Relaxed structures from a DFT study of the CsCl-type NiAl(110) / 3.4 C atoms per nm² / CsCl-type NiAl(110) junction

They can include metastable forms and reference structures, such as a clean host or a free molecule. Learned potentials proposed many of the starting structures, and made any amorphous part.

The stack (Al49C2Ni49), relaxed in r2SCAN under constraints:
100
Lattice="7.0148 0 0 2.3382 8.267 0 0 0 32" pbc="T T F"
Ni 3.507 0 6.5
Al 5.846 0.827 6.5
Ni 1.169 1.653 6.5
Al 3.507 2.48 6.5
Ni 5.846 3.307 6.5
Al 1.169 4.133 6.5
Ni 3.507 4.96 6.5
Al 5.846 5.787 6.5
Ni 8.184 6.614 6.5
Al 3.507 7.44 6.5
Ni 0 0 8.525
Al 2.338 0.827 8.525
Ni 4.676 1.653 8.525
Al 7.015 2.48 8.525
Ni 2.338 3.307 8.525
Al 4.676 4.133 8.525
Ni 7.015 4.96 8.525
Al 2.338 5.787 8.525
Ni 4.676 6.614 8.525
Al 7.015 7.44 8.525
Al 5.844 0.823 10.547
Ni 1.166 1.648 10.53
Al 3.506 2.48 10.547
Ni 5.837 3.301 10.536
Al 8.182 4.13 10.545
Ni 3.507 4.956 10.543
Al 5.842 5.784 10.548
Ni 8.185 6.61 10.541
Al 3.513 7.433 10.548
Ni 5.849 8.261 10.536
Al 2.348 0.835 12.545
Ni 4.667 1.645 12.575
Al 7.004 2.476 12.556
Ni 2.331 3.311 12.574
Al 4.662 4.137 12.584
Ni 7.007 4.96 12.553
Al 2.334 5.79 12.572
Ni 4.691 6.608 12.591
Al 7.038 7.429 12.579
Ni 2.358 8.264 12.561
Ni 3.531 0.015 14.573
Al 5.848 0.828 14.565
Ni 1.173 1.642 14.583
Al 3.499 2.473 14.594
Ni 5.826 3.31 14.588
Al 8.135 4.096 14.553
Al 5.864 5.79 14.607
Al 3.579 7.488 14.555
Ni 3.477 4.993 14.675
Ni 8.222 6.564 14.729
C 2.627 6.347 16.041
Al 2.327 0.805 16.607
Ni 4.68 1.58 16.598
Al 7.017 2.421 16.609
Ni 2.283 3.422 16.604
Al 4.756 4.066 16.617
Ni 7.009 4.902 16.601
Al 6.881 7.371 16.64
Ni 9.301 8.152 16.588
C 2.991 5.22 16.715
Al 5.812 0.76 18.624
Ni 1.137 1.57 18.624
Al 3.472 2.405 18.62
Ni 5.804 3.237 18.628
Ni 3.427 4.905 18.562
Al 5.809 5.732 18.6
Al 3.472 7.368 18.592
Al 8.108 4.072 18.652
Ni 8.122 6.576 18.664
Ni 5.79 8.218 18.659
Ni 4.624 1.57 20.647
Al 6.97 2.405 20.645
Ni 2.304 3.247 20.635
Al 4.629 4.062 20.637
Al 2.292 5.713 20.638
Ni 4.632 6.54 20.618
Al 2.285 0.761 20.658
Ni 6.957 4.891 20.662
Al 6.969 7.367 20.652
Ni 9.308 8.186 20.651
Al 5.797 0.75 22.663
Ni 1.12 1.577 22.663
Al 3.458 2.404 22.663
Ni 5.797 3.231 22.663
Al 8.135 4.057 22.663
Ni 3.458 4.884 22.663
Al 5.797 5.711 22.663
Ni 8.135 6.537 22.663
Al 3.458 7.364 22.663
Ni 5.797 8.191 22.663
Al 2.289 0.75 24.688
Ni 4.627 1.577 24.688
Al 6.966 2.404 24.688
Ni 2.289 3.231 24.688
Al 4.627 4.057 24.688
Ni 6.966 4.884 24.688
Al 2.289 5.711 24.688
Ni 4.627 6.537 24.688
Al 6.966 7.364 24.688
Ni 9.304 8.191 24.688

The stack (Al49C2Ni49), relaxed in r2SCAN under constraints:
100
Lattice="7.0148 0 0 2.3382 8.267 0 0 0 32" pbc="T T F"
Ni 3.507 0 6.5
Al 5.846 0.827 6.5
Ni 1.169 1.653 6.5
Al 3.507 2.48 6.5
Ni 5.846 3.307 6.5
Al 1.169 4.133 6.5
Ni 3.507 4.96 6.5
Al 5.846 5.787 6.5
Ni 8.184 6.614 6.5
Al 3.507 7.44 6.5
Ni 0 0 8.525
Al 2.338 0.827 8.525
Ni 4.676 1.653 8.525
Al 7.015 2.48 8.525
Ni 2.338 3.307 8.525
Al 4.676 4.133 8.525
Ni 7.015 4.96 8.525
Al 2.338 5.787 8.525
Ni 4.676 6.614 8.525
Al 7.015 7.44 8.525
Al 5.848 0.816 10.54
Ni 1.175 1.644 10.548
Al 3.501 2.477 10.536
Al 1.169 4.126 10.547
Ni 3.514 4.962 10.544
Al 5.845 5.781 10.536
Ni 8.172 6.61 10.536
Al 3.498 7.443 10.54
Ni 5.837 3.293 10.55
Ni 5.837 8.263 10.557
Ni 4.682 1.666 12.528
Al 2.334 5.782 12.538
Ni 4.65 6.587 12.533
Al 2.349 0.805 12.626
Al 7.018 2.477 12.556
Ni 2.355 3.277 12.567
Al 4.687 4.121 12.586
Ni 7.006 4.973 12.56
Al 6.981 7.445 12.586
Ni 9.349 8.264 12.58
Al 5.734 0.754 14.541
Al 1.198 4.155 14.519
Al 3.521 2.44 14.586
Ni 3.499 4.999 14.566
Al 5.839 5.828 14.575
Ni 8.21 6.584 14.567
Al 3.543 7.464 14.587
Ni 1.09 1.697 14.658
Ni 5.91 3.239 14.663
C 7.283 2.876 16.083
Al 2.429 0.747 16.525
Ni 6.989 0.088 16.586
Ni 4.79 1.661 16.626
Ni 2.197 3.227 16.57
Al 4.587 4.121 16.578
Ni 7.008 4.815 16.564
Al 2.313 5.78 16.595
Ni 4.651 6.565 16.618
Al 6.997 7.384 16.558
C 6.723 2.033 17.1
Ni 1.082 1.627 18.5
Ni 5.856 3.188 18.505
Al 3.457 2.429 18.598
Al 1.164 4.111 18.644
Ni 3.486 4.928 18.599
Al 5.835 5.709 18.602
Ni 8.158 6.564 18.613
Al 3.481 7.396 18.612
Ni 5.82 8.198 18.588
Al 5.792 0.729 18.661
Al 2.3 0.776 20.605
Ni 4.637 1.591 20.634
Al 6.989 2.422 20.624
Ni 2.322 3.254 20.641
Al 4.66 4.068 20.606
Ni 6.986 4.897 20.647
Al 2.317 5.733 20.635
Ni 4.653 6.558 20.631
Al 6.975 7.372 20.636
Ni 9.323 8.209 20.644
Al 5.815 0.765 22.647
Ni 1.138 1.591 22.647
Al 3.477 2.418 22.647
Ni 5.815 3.245 22.647
Al 8.153 4.072 22.647
Ni 3.477 4.898 22.647
Al 5.815 5.725 22.647
Ni 8.153 6.552 22.647
Al 3.477 7.378 22.647
Ni 5.815 8.205 22.647
Al 2.308 0.765 24.672
Ni 4.646 1.591 24.672
Al 6.984 2.418 24.672
Ni 2.308 3.245 24.672
Al 4.646 4.072 24.672
Ni 6.984 4.898 24.672
Al 2.308 5.725 24.672
Ni 4.646 6.552 24.672
Al 6.984 7.378 24.672
Ni 9.322 8.205 24.672

The stack (Al49C2Ni49), relaxed in r2SCAN under constraints:
100
Lattice="7.0148 0 0 2.3382 8.267 0 0 0 32" pbc="T T F"
Ni 3.507 0 6.5
Al 5.846 0.827 6.5
Ni 1.169 1.653 6.5
Al 3.507 2.48 6.5
Ni 5.846 3.307 6.5
Al 1.169 4.133 6.5
Ni 3.507 4.96 6.5
Al 5.846 5.787 6.5
Ni 8.184 6.614 6.5
Al 3.507 7.44 6.5
Ni 0 0 8.525
Al 2.338 0.827 8.525
Ni 4.676 1.653 8.525
Al 7.015 2.48 8.525
Ni 2.338 3.307 8.525
Al 4.676 4.133 8.525
Ni 7.015 4.96 8.525
Al 2.338 5.787 8.525
Ni 4.676 6.614 8.525
Al 7.015 7.44 8.525
Ni 1.166 1.657 10.534
Ni 5.84 3.298 10.539
Al 8.182 4.133 10.548
Ni 3.512 4.962 10.536
Al 5.848 5.781 10.548
Ni 8.184 6.616 10.533
Al 3.512 7.441 10.544
Ni 5.848 8.26 10.538
Al 5.845 0.827 10.551
Al 3.506 2.483 10.551
Al 2.349 0.847 12.544
Ni 0.021 0.004 12.564
Ni 4.672 1.644 12.586
Al 7.01 2.481 12.575
Ni 2.333 3.333 12.584
Al 4.67 4.136 12.576
Ni 7.01 4.956 12.57
Al 2.329 5.797 12.552
Ni 4.692 6.615 12.57
Al 7.041 7.429 12.577
Al 3.582 7.474 14.539
Ni 3.535 0.019 14.561
Al 5.857 0.826 14.583
Ni 1.18 1.622 14.598
Al 3.502 2.49 14.593
Ni 5.821 3.32 14.607
Al 8.147 4.09 14.607
Ni 3.434 4.985 14.643
Al 5.836 5.79 14.606
Ni 8.21 6.555 14.722
C 2.68 6.201 15.928
Al 2.349 0.812 16.612
Ni 4.68 1.603 16.61
Al 7.005 2.44 16.613
Ni 2.325 3.242 16.609
Al 4.648 4.13 16.612
Ni 6.944 4.921 16.61
Al 6.859 7.396 16.612
Ni 2.336 8.156 16.609
C 2.682 6.2 17.291
Ni 8.212 6.547 18.499
Al 5.856 0.822 18.637
Ni 1.18 1.618 18.628
Al 3.501 2.488 18.628
Ni 5.82 3.315 18.618
Al 8.145 4.084 18.615
Ni 3.431 4.985 18.579
Al 5.837 5.786 18.616
Ni 3.534 0.017 18.665
Al 3.581 7.472 18.682
Ni 4.672 1.638 20.642
Al 7.009 2.477 20.646
Ni 2.334 3.329 20.643
Al 4.669 4.13 20.645
Al 7.039 7.424 20.643
Al 2.348 0.844 20.675
Ni 7.009 4.952 20.659
Al 2.328 5.791 20.667
Ni 4.691 6.61 20.654
Ni 2.356 8.265 20.662
Al 5.846 0.82 22.673
Ni 1.169 1.647 22.673
Al 3.507 2.474 22.673
Ni 5.846 3.3 22.673
Al 1.169 4.127 22.673
Ni 3.507 4.954 22.673
Al 5.846 5.78 22.673
Ni 8.184 6.607 22.673
Al 3.507 7.434 22.673
Ni 5.846 8.26 22.673
Al 2.338 0.82 24.698
Ni 4.676 1.647 24.698
Al 7.015 2.474 24.698
Ni 2.338 3.3 24.698
Al 4.676 4.127 24.698
Ni 7.015 4.954 24.698
Al 2.338 5.78 24.698
Ni 4.676 6.607 24.698
Al 7.015 7.434 24.698
Ni 2.338 8.26 24.698

The stack (Al49C2Ni49), relaxed in r2SCAN under constraints:
100
Lattice="7.0148 0 0 2.3382 8.267 0 0 0 32" pbc="T T F"
Ni 3.507 0 6.5
Al 5.846 0.827 6.5
Ni 1.169 1.653 6.5
Al 3.507 2.48 6.5
Ni 5.846 3.307 6.5
Al 1.169 4.133 6.5
Ni 3.507 4.96 6.5
Al 5.846 5.787 6.5
Ni 8.184 6.614 6.5
Al 3.507 7.44 6.5
Ni 0 0 8.525
Al 2.338 0.827 8.525
Ni 4.676 1.653 8.525
Al 7.015 2.48 8.525
Ni 2.338 3.307 8.525
Al 4.676 4.133 8.525
Ni 7.015 4.96 8.525
Al 2.338 5.787 8.525
Ni 4.676 6.614 8.525
Al 7.015 7.44 8.525
Al 5.843 0.829 10.546
Ni 1.171 1.659 10.537
Ni 5.844 3.309 10.537
Ni 3.511 4.958 10.535
Ni 8.189 6.622 10.537
Al 3.508 7.44 10.542
Ni 5.842 8.258 10.538
Al 3.504 2.48 10.552
Al 1.172 4.136 10.552
Al 5.851 5.781 10.55
Ni 0.004 0.004 12.566
Al 2.339 0.823 12.565
Ni 4.665 1.655 12.569
Al 7.009 2.483 12.559
Ni 2.334 3.304 12.592
Al 4.689 4.123 12.58
Ni 7.027 4.951 12.591
Al 2.336 5.787 12.557
Ni 4.668 6.599 12.562
Al 7.004 7.431 12.563
Al 5.81 0.769 14.52
Ni 3.492 0.037 14.616
Ni 1.156 1.639 14.616
Al 3.486 2.505 14.622
Al 1.226 4.135 14.635
Ni 3.527 4.986 14.568
Al 5.846 5.822 14.583
Ni 8.182 6.589 14.595
Al 3.512 7.43 14.581
Ni 5.865 3.305 14.674
C 6.874 1.987 15.995
Ni 0.064 0.169 16.611
Ni 4.849 1.727 16.618
Al 4.527 4.187 16.623
Ni 6.986 4.966 16.616
Al 2.327 5.818 16.62
Ni 4.682 6.642 16.612
Al 7.033 7.469 16.625
Al 2.414 0.922 16.655
C 6.515 3.12 16.691
Ni 5.929 3.292 18.526
Al 3.521 2.513 18.613
Al 1.238 4.095 18.58
Ni 8.18 6.573 18.644
Al 3.515 7.455 18.634
Ni 3.537 0.035 18.658
Al 5.879 0.796 18.693
Ni 3.525 5.006 18.667
Al 5.846 5.826 18.654
Ni 1.22 1.603 18.754
Al 4.704 4.124 20.649
Ni 7.032 4.948 20.646
Ni 0.03 0.002 20.689
Al 2.37 0.816 20.69
Ni 4.682 1.655 20.671
Al 7.02 2.49 20.659
Ni 2.358 3.303 20.652
Al 2.343 5.785 20.672
Ni 4.678 6.599 20.671
Al 7.031 7.432 20.67
Al 5.864 0.824 22.685
Ni 1.187 1.651 22.685
Al 3.526 2.478 22.685
Ni 5.864 3.304 22.685
Al 1.187 4.131 22.685
Ni 3.526 4.958 22.685
Al 5.864 5.784 22.685
Ni 8.202 6.611 22.685
Al 3.526 7.438 22.685
Ni 5.864 8.265 22.685
Al 2.357 0.824 24.71
Ni 4.695 1.651 24.71
Al 7.033 2.478 24.71
Ni 2.357 3.304 24.71
Al 4.695 4.131 24.71
Ni 7.033 4.958 24.71
Al 2.357 5.784 24.71
Ni 4.695 6.611 24.71
Al 7.033 7.438 24.71
Ni 2.357 8.265 24.71

The stack (Al49C2Ni49), relaxed in r2SCAN under constraints:
100
Lattice="7.0148 0 0 2.3382 8.267 0 0 0 32" pbc="T T F"
Ni 3.507 0 6.5
Al 5.846 0.827 6.5
Ni 1.169 1.653 6.5
Al 3.507 2.48 6.5
Ni 5.846 3.307 6.5
Al 1.169 4.133 6.5
Ni 3.507 4.96 6.5
Al 5.846 5.787 6.5
Ni 8.184 6.614 6.5
Al 3.507 7.44 6.5
Ni 0 0 8.525
Al 2.338 0.827 8.525
Ni 4.676 1.653 8.525
Al 7.015 2.48 8.525
Ni 2.338 3.307 8.525
Al 4.676 4.133 8.525
Ni 7.015 4.96 8.525
Al 2.338 5.787 8.525
Ni 4.676 6.614 8.525
Al 7.015 7.44 8.525
Al 5.845 0.83 10.548
Ni 1.164 1.648 10.534
Ni 5.842 3.312 10.536
Al 8.183 4.133 10.549
Ni 3.511 4.953 10.541
Ni 8.183 6.617 10.534
Al 3.508 7.438 10.544
Ni 5.85 8.265 10.535
Al 3.507 2.482 10.551
Al 5.848 5.784 10.552
Al 2.359 0.836 12.548
Ni 0.006 0.007 12.571
Ni 4.686 1.657 12.578
Al 7.008 2.488 12.558
Ni 2.324 3.303 12.584
Al 4.668 4.143 12.589
Ni 7.027 4.971 12.584
Al 2.347 5.782 12.55
Ni 4.684 6.622 12.566
Al 7.025 7.441 12.576
Al 3.534 7.517 14.538
Al 5.865 0.812 14.616
Ni 1.187 1.666 14.562
Al 3.507 2.483 14.585
Ni 5.838 3.281 14.594
Al 8.152 4.104 14.622
Al 5.841 5.774 14.584
Ni 8.224 6.569 14.638
Ni 5.861 8.262 14.612
Ni 3.427 4.986 14.709
C 2.594 6.258 15.929
Al 2.309 0.819 16.612
Ni 4.66 1.605 16.61
Al 7.017 2.41 16.612
Ni 2.339 3.217 16.61
Al 4.673 4.051 16.612
Ni 6.907 4.922 16.61
Ni 4.565 6.574 16.61
Al 7.004 7.399 16.612
C 2.598 6.256 17.292
Ni 3.425 4.985 18.513
Al 5.866 0.81 18.603
Al 3.509 2.483 18.636
Ni 5.838 3.281 18.63
Al 8.151 4.101 18.598
Al 5.841 5.773 18.636
Ni 8.227 6.563 18.586
Ni 5.862 8.263 18.611
Ni 1.189 1.664 18.663
Al 3.536 7.515 18.683
Ni 4.689 1.655 20.65
Ni 2.328 3.301 20.643
Al 4.669 4.141 20.632
Ni 7.028 4.972 20.643
Al 7.026 7.44 20.643
Ni 0.006 0.005 20.653
Al 2.362 0.836 20.67
Al 7.011 2.487 20.66
Al 2.351 5.78 20.669
Ni 4.687 6.622 20.661
Ni 3.511 -0.001 22.672
Al 5.85 0.826 22.672
Ni 1.173 1.653 22.672
Al 3.511 2.479 22.672
Ni 5.85 3.306 22.672
Al 1.173 4.133 22.672
Ni 3.511 4.96 22.672
Al 5.85 5.786 22.672
Ni 8.188 6.613 22.672
Al 3.511 7.44 22.672
Ni 0.004 -0.001 24.697
Al 2.342 0.826 24.697
Ni 4.68 1.653 24.697
Al 7.019 2.479 24.697
Ni 2.342 3.306 24.697
Al 4.68 4.133 24.697
Ni 7.019 4.96 24.697
Al 2.342 5.786 24.697
Ni 4.68 6.613 24.697
Al 7.019 7.44 24.697

The stack (Al49C2Ni49), relaxed in r2SCAN under constraints:
100
Lattice="7.0148 0 0 2.3382 8.267 0 0 0 32" pbc="T T F"
Ni 3.507 0 6.5
Al 5.846 0.827 6.5
Ni 1.169 1.653 6.5
Al 3.507 2.48 6.5
Ni 5.846 3.307 6.5
Al 1.169 4.133 6.5
Ni 3.507 4.96 6.5
Al 5.846 5.787 6.5
Ni 8.184 6.614 6.5
Al 3.507 7.44 6.5
Ni 0 0 8.525
Al 2.338 0.827 8.525
Ni 4.676 1.653 8.525
Al 7.015 2.48 8.525
Ni 2.338 3.307 8.525
Al 4.676 4.133 8.525
Ni 7.015 4.96 8.525
Al 2.338 5.787 8.525
Ni 4.676 6.614 8.525
Al 7.015 7.44 8.525
Ni 3.516 0.001 10.535
Al 5.852 0.826 10.55
Ni 1.176 1.664 10.532
Al 3.511 2.483 10.545
Ni 5.841 3.302 10.538
Al 8.182 4.138 10.545
Ni 3.51 4.966 10.539
Ni 8.184 6.617 10.539
Al 5.843 5.791 10.55
Al 3.514 7.445 10.552
Al 2.341 0.837 12.549
Ni 4.677 1.647 12.574
Al 7.011 2.474 12.556
Ni 2.344 3.324 12.567
Al 4.675 4.142 12.57
Ni 7.003 4.967 12.564
Al 2.337 5.798 12.56
Ni 4.684 6.617 12.594
Al 7.034 7.435 12.585
Ni 2.352 8.262 12.58
Al 8.153 4.106 14.53
Ni 3.519 0.049 14.56
Al 5.865 0.83 14.594
Ni 1.179 1.645 14.584
Al 3.518 2.498 14.582
Ni 5.847 3.326 14.585
Ni 3.453 4.979 14.631
Al 5.844 5.823 14.622
Al 3.564 7.456 14.623
Ni 8.263 6.58 14.697
C 2.188 5.446 16.101
Al 2.354 0.889 16.601
Ni 4.706 1.687 16.599
Al 7.046 2.502 16.602
Ni 2.367 3.506 16.575
Al 4.762 4.205 16.595
Ni 7.194 5.037 16.589
Al 6.905 7.493 16.599
Ni 2.334 8.225 16.629
C 2.559 6.286 17.182
Ni 8.203 6.634 18.541
Ni 3.537 0.085 18.646
Al 5.86 0.89 18.628
Ni 1.186 1.66 18.622
Al 3.513 2.558 18.596
Ni 5.856 3.371 18.605
Ni 3.47 5.06 18.551
Al 5.862 5.845 18.578
Al 3.592 7.485 18.573
Al 8.173 4.133 18.658
Ni 0.028 0.03 20.619
Al 2.351 0.883 20.649
Ni 4.672 1.694 20.628
Al 7.016 2.52 20.637
Ni 2.352 3.363 20.637
Al 4.678 4.187 20.616
Ni 7.01 5.009 20.64
Al 2.341 5.836 20.639
Ni 4.687 6.663 20.609
Al 7.037 7.482 20.632
Ni 3.517 0.046 22.65
Al 5.855 0.873 22.65
Ni 1.179 1.699 22.65
Al 3.517 2.526 22.65
Ni 5.855 3.353 22.65
Al 8.193 4.179 22.65
Ni 3.517 5.006 22.65
Al 5.855 5.833 22.65
Ni 8.193 6.66 22.65
Al 3.517 7.486 22.65
Ni 7.024 0.046 24.675
Al 2.348 0.873 24.675
Ni 4.686 1.699 24.675
Al 7.024 2.526 24.675
Ni 2.348 3.353 24.675
Al 4.686 4.179 24.675
Ni 7.024 5.006 24.675
Al 2.348 5.833 24.675
Ni 4.686 6.66 24.675
Al 7.024 7.486 24.675

The stack (Al49C2Ni49), relaxed in r2SCAN under constraints:
100
Lattice="7.0148 0 0 2.3382 8.267 0 0 0 32" pbc="T T F"
Ni 3.507 0 6.5
Al 5.846 0.827 6.5
Ni 1.169 1.653 6.5
Al 3.507 2.48 6.5
Ni 5.846 3.307 6.5
Al 1.169 4.133 6.5
Ni 3.507 4.96 6.5
Al 5.846 5.787 6.5
Ni 8.184 6.614 6.5
Al 3.507 7.44 6.5
Ni 0 0 8.525
Al 2.338 0.827 8.525
Ni 4.676 1.653 8.525
Al 7.015 2.48 8.525
Ni 2.338 3.307 8.525
Al 4.676 4.133 8.525
Ni 7.015 4.96 8.525
Al 2.338 5.787 8.525
Ni 4.676 6.614 8.525
Al 7.015 7.44 8.525
Ni 1.177 1.649 10.534
Ni 5.848 3.321 10.536
Al 1.174 4.134 10.54
Ni 3.508 4.951 10.538
Al 5.84 5.792 10.547
Ni 8.179 6.616 10.533
Ni 5.842 8.264 10.534
Al 5.849 0.828 10.551
Al 3.517 2.475 10.551
Al 3.503 7.442 10.555
Al 7.013 2.488 12.54
Al 2.352 5.802 12.544
Ni 7.007 0.021 12.605
Al 2.346 0.823 12.571
Ni 4.701 1.651 12.585
Ni 2.343 3.298 12.563
Al 4.689 4.129 12.586
Ni 7.024 4.98 12.555
Ni 4.674 6.618 12.583
Al 7.007 7.452 12.568
Al 1.209 4.179 14.514
Ni 1.152 1.681 14.604
Al 3.52 2.481 14.57
Ni 3.499 4.994 14.593
Al 5.838 5.764 14.582
Ni 8.166 6.586 14.563
Al 3.472 7.451 14.627
Ni 5.828 8.249 14.621
Al 5.84 0.775 14.677
Ni 5.889 3.225 14.687
C 7.303 2.803 15.924
Al 2.239 0.713 16.616
Ni 4.482 1.6 16.613
Ni 2.235 3.199 16.614
Al 4.567 4.082 16.615
Ni 6.968 4.816 16.612
Al 2.317 5.831 16.616
Ni 4.69 6.534 16.613
Al 7.048 7.39 16.616
C 7.304 2.802 17.303
Ni 5.891 3.22 18.542
Al 5.839 0.772 18.552
Ni 1.148 1.679 18.628
Ni 3.501 4.991 18.638
Al 5.838 5.763 18.644
Al 3.475 7.449 18.603
Ni 5.829 8.248 18.61
Al 3.52 2.478 18.657
Al 1.21 4.177 18.711
Ni 8.168 6.584 18.67
Ni 7.01 0.018 20.631
Al 4.689 4.126 20.641
Al 2.347 0.82 20.657
Ni 4.699 1.649 20.652
Al 7.012 2.484 20.685
Ni 2.343 3.294 20.668
Ni 7.024 4.978 20.674
Al 2.355 5.8 20.682
Ni 4.677 6.614 20.654
Al 7.009 7.45 20.659
Al 5.85 0.826 22.68
Ni 1.173 1.652 22.68
Al 3.512 2.479 22.68
Ni 5.85 3.306 22.68
Al 1.173 4.132 22.68
Ni 3.512 4.959 22.68
Al 5.85 5.786 22.68
Ni 8.188 6.612 22.68
Al 3.512 7.439 22.68
Ni 5.85 8.266 22.68
Al 2.342 0.826 24.705
Ni 4.681 1.652 24.705
Al 7.019 2.479 24.705
Ni 2.342 3.306 24.705
Al 4.681 4.132 24.705
Ni 7.019 4.959 24.705
Al 2.342 5.786 24.705
Ni 4.681 6.612 24.705
Al 7.019 7.439 24.705
Ni 2.342 8.266 24.705

The stack (Al49C2Ni49), relaxed in r2SCAN under constraints:
100
Lattice="7.0148 0 0 2.3382 8.267 0 0 0 32" pbc="T T F"
Ni 3.507 0 6.5
Al 5.846 0.827 6.5
Ni 1.169 1.653 6.5
Al 3.507 2.48 6.5
Ni 5.846 3.307 6.5
Al 1.169 4.133 6.5
Ni 3.507 4.96 6.5
Al 5.846 5.787 6.5
Ni 8.184 6.614 6.5
Al 3.507 7.44 6.5
Ni 0 0 8.525
Al 2.338 0.827 8.525
Ni 4.676 1.653 8.525
Al 7.015 2.48 8.525
Ni 2.338 3.307 8.525
Al 4.676 4.133 8.525
Ni 7.015 4.96 8.525
Al 2.338 5.787 8.525
Ni 4.676 6.614 8.525
Al 7.015 7.44 8.525
Ni 3.515 0.003 10.533
Ni 1.176 1.655 10.527
Al 3.517 2.48 10.546
Ni 5.848 3.319 10.538
Al 8.183 4.139 10.544
Ni 3.506 4.953 10.544
Ni 8.182 6.621 10.542
Al 5.851 0.83 10.55
Al 5.843 5.792 10.552
Al 3.508 7.441 10.551
Al 7.013 2.475 12.541
Al 2.354 0.827 12.554
Ni 4.69 1.659 12.578
Ni 2.341 3.298 12.558
Al 4.672 4.147 12.589
Ni 7.013 4.973 12.578
Al 2.344 5.788 12.558
Ni 4.671 6.621 12.581
Al 7.016 7.446 12.583
Ni 2.339 8.261 12.587
Al 8.173 4.107 14.535
Ni 3.511 0.027 14.613
Al 5.884 0.81 14.629
Ni 1.201 1.682 14.552
Al 3.528 2.515 14.58
Ni 5.877 3.277 14.58
Al 5.832 5.796 14.591
Ni 8.213 6.562 14.632
Al 3.512 7.505 14.616
Ni 3.447 5.048 14.687
C 2.074 5.509 16.106
Al 2.326 0.896 16.6
Ni 4.684 1.704 16.595
Al 7.066 2.462 16.602
Ni 2.385 3.491 16.58
Al 4.799 4.142 16.596
Ni 7.178 5.066 16.581
Ni 4.639 6.61 16.626
Al 7.037 7.509 16.603
C 2.729 6.149 17.19
Ni 3.532 0.041 18.596
Al 5.893 0.845 18.58
Ni 1.214 1.706 18.647
Al 3.543 2.524 18.609
Ni 5.889 3.306 18.622
Ni 3.536 4.997 18.553
Al 5.918 5.81 18.616
Ni 8.294 6.607 18.564
Al 3.532 7.535 18.575
Al 1.188 4.136 18.651
Ni 0.043 0.016 20.613
Al 2.388 0.853 20.644
Ni 4.717 1.666 20.631
Ni 2.378 3.318 20.639
Al 4.721 4.162 20.626
Ni 7.064 4.999 20.641
Al 2.393 5.806 20.644
Ni 4.714 6.652 20.61
Al 7.063 7.463 20.615
Al 7.045 2.502 20.651
Ni 3.552 0.025 22.651
Al 5.89 0.852 22.651
Ni 1.213 1.678 22.651
Al 3.552 2.505 22.651
Ni 5.89 3.332 22.651
Al 1.213 4.159 22.651
Ni 3.552 4.985 22.651
Al 5.89 5.812 22.651
Ni 8.228 6.639 22.651
Al 3.552 7.465 22.651
Ni 0.044 0.025 24.676
Al 2.383 0.852 24.676
Ni 4.721 1.678 24.676
Al 7.059 2.505 24.676
Ni 2.383 3.332 24.676
Al 4.721 4.159 24.676
Ni 7.059 4.985 24.676
Al 2.383 5.812 24.676
Ni 4.721 6.639 24.676
Al 7.059 7.465 24.676

The stack (Al49C2Ni49), relaxed in r2SCAN under constraints:
100
Lattice="7.0148 0 0 2.3382 8.267 0 0 0 32" pbc="T T F"
Ni 3.507 0 6.5
Al 5.846 0.827 6.5
Ni 1.169 1.653 6.5
Al 3.507 2.48 6.5
Ni 5.846 3.307 6.5
Al 1.169 4.133 6.5
Ni 3.507 4.96 6.5
Al 5.846 5.787 6.5
Ni 8.184 6.614 6.5
Al 3.507 7.44 6.5
Ni 0 0 8.525
Al 2.338 0.827 8.525
Ni 4.676 1.653 8.525
Al 7.015 2.48 8.525
Ni 2.338 3.307 8.525
Al 4.676 4.133 8.525
Ni 7.015 4.96 8.525
Al 2.338 5.787 8.525
Ni 4.676 6.614 8.525
Al 7.015 7.44 8.525
Ni 3.508 0.012 10.533
Al 5.838 0.821 10.523
Ni 1.174 1.648 10.523
Al 3.514 2.496 10.541
Al 1.212 4.132 10.515
Al 5.831 5.812 10.545
Ni 5.843 3.325 10.551
Ni 3.523 4.977 10.581
Ni 8.186 6.596 10.589
Al 3.504 7.434 10.552
Ni 7.089 4.983 12.438
Ni 7.012 0.041 12.54
Al 2.348 0.837 12.532
Ni 4.638 1.598 12.507
Al 7.047 2.464 12.481
Ni 2.408 3.333 12.581
Al 4.705 4.16 12.626
Ni 4.648 6.648 12.622
Al 7.023 7.452 12.603
Al 2.316 5.814 12.697
C 6.419 3.987 13.902
Ni 1.261 1.655 14.521
Ni 3.482 0.109 14.589
Al 5.848 0.882 14.614
Al 3.517 2.571 14.61
C 6.795 2.864 14.595
Ni 3.54 5.037 14.644
Al 5.92 5.862 14.639
Al 3.443 7.488 14.616
Ni 8.175 4.347 14.703
Al 2.268 5.851 16.545
Al 2.336 0.888 16.633
Al 7.036 2.594 16.615
Ni 2.412 3.377 16.644
Al 4.69 4.201 16.649
Ni 4.682 6.656 16.603
Al 7.04 7.52 16.61
Ni 7.025 0.09 16.669
Ni 4.64 1.694 16.665
Ni 6.976 5.112 16.81
Ni 3.513 0.086 18.65
Ni 1.173 1.728 18.629
Ni 5.873 3.399 18.629
Al 5.847 0.914 18.665
Al 3.515 2.568 18.669
Al 1.204 4.212 18.668
Ni 3.505 5.059 18.659
Al 5.829 5.894 18.702
Ni 8.199 6.701 18.657
Al 3.518 7.515 18.65
Ni 7.017 0.079 20.679
Al 2.347 0.917 20.676
Ni 4.695 1.76 20.69
Al 7.028 2.567 20.675
Ni 2.346 3.388 20.699
Al 4.687 4.225 20.675
Ni 7.032 5.052 20.692
Al 2.349 5.875 20.685
Ni 4.68 6.711 20.695
Al 7.023 7.536 20.683
Ni 3.52 0.093 22.703
Al 5.859 0.92 22.703
Ni 1.182 1.747 22.703
Al 3.52 2.573 22.703
Ni 5.859 3.4 22.703
Al 8.197 4.227 22.703
Ni 3.52 5.053 22.703
Al 5.859 5.88 22.703
Ni 8.197 6.707 22.703
Al 3.52 7.534 22.703
Ni 7.028 0.093 24.728
Al 2.351 0.92 24.728
Ni 4.69 1.747 24.728
Al 7.028 2.573 24.728
Ni 2.351 3.4 24.728
Al 4.69 4.227 24.728
Ni 7.028 5.053 24.728
Al 2.351 5.88 24.728
Ni 4.69 6.707 24.728
Al 7.028 7.534 24.728
